Relaxed crystal structures

Sr2Ag3Sb (P-6m2), relaxed in r2SCAN:
{"group": "P-6m2", "cell": {"a": 4.779, "c": 8.416}, "sites": [["Sr", "2g", 0, 0, 0.2411], ["Ag", "1c", "1/3", "2/3", 0], ["Ag", "1e", "2/3", "1/3", 0], ["Ag", "1d", "1/3", "2/3", 0.5], ["Sb", "1f", "2/3", "1/3", 0.5]]}

SrPdAg (P-6m2), relaxed in r2SCAN:
{"group": "P-6m2", "cell": {"a": 4.607, "c": 4.065}, "sites": [["Sr", "1a", 0, 0, 0], ["Ag", "1d", "1/3", "2/3", 0.5], ["Pd", "1f", "2/3", "1/3", 0.5]]}

SrAg2H (P-6m2), relaxed in r2SCAN:
{"group": "P-6m2", "cell": {"a": 4.762, "c": 4.087}, "sites": [["Sr", "1a", 0, 0, 0], ["Ag", "1d", "1/3", "2/3", 0.5], ["Ag", "1f", "2/3", "1/3", 0.5], ["H", "1c", "1/3", "2/3", 0]]}

SrAg (Cmcm), relaxed in PBE:
{"group": "Cmcm", "cell": {"a": 4.458, "b": 12.004, "c": 4.822}, "sites": [["Sr", "4c", 0, 0.1398, 0.25], ["Ag", "4c", 0, 0.43, 0.25]]}

SrAgH (Cmcm), relaxed in r2SCAN:
{"group": "Cmcm", "cell": {"a": 4.197, "b": 13.141, "c": 4.608}, "sites": [["Sr", "4c", 0, 0.1568, 0.25], ["Ag", "4c", 0, 0.4468, 0.25], ["H", "4c", 0, 0.755, 0.25]]}

SrAg (Pm-3m), relaxed in PBE:
{"group": "Pm-3m", "cell": {"a": 3.937}, "sites": [["Sr", "1a", 0, 0, 0], ["Ag", "1b", 0.5, 0.5, 0.5]]}

SrAg2 (Fd-3m), relaxed in r2SCAN:
{"group": "Fd-3m", "origin": 2, "cell": {"a": 8.357}, "sites": [["Sr", "8a", 0.125, 0.125, 0.125], ["Ag", "16d", 0.5, 0.5, 0.5]]}

SrAgCd (Imm2), relaxed in r2SCAN:
{"group": "Imm2", "cell": {"a": 4.944, "b": 8.023, "c": 8.265}, "sites": [["Sr", "2a", 0, 0, 0.045], ["Sr", "2b", 0, 0.5, 0.9506], ["Ag", "4d", 0, 0.1902, 0.6626], ["Cd", "4d", 0, 0.3072, 0.3345]]}

Sr2PdAg3 (Cm), relaxed in r2SCAN:
{"group": "Im", "cell": {"a": 7.624, "b": 4.737, "c": 8.158, "beta": 91.27}, "sites": [["Sr", "2a", 0.25, 0, 0.045], ["Sr", "2a", 0.7531, 0, 0.9524], ["Ag", "2a", 0.0593, 0, 0.6655], ["Ag", "2a", 0.4486, 0, 0.6584], ["Ag", "2a", 0.9337, 0, 0.3365], ["Pd", "2a", 0.55, 0, 0.3381]]}
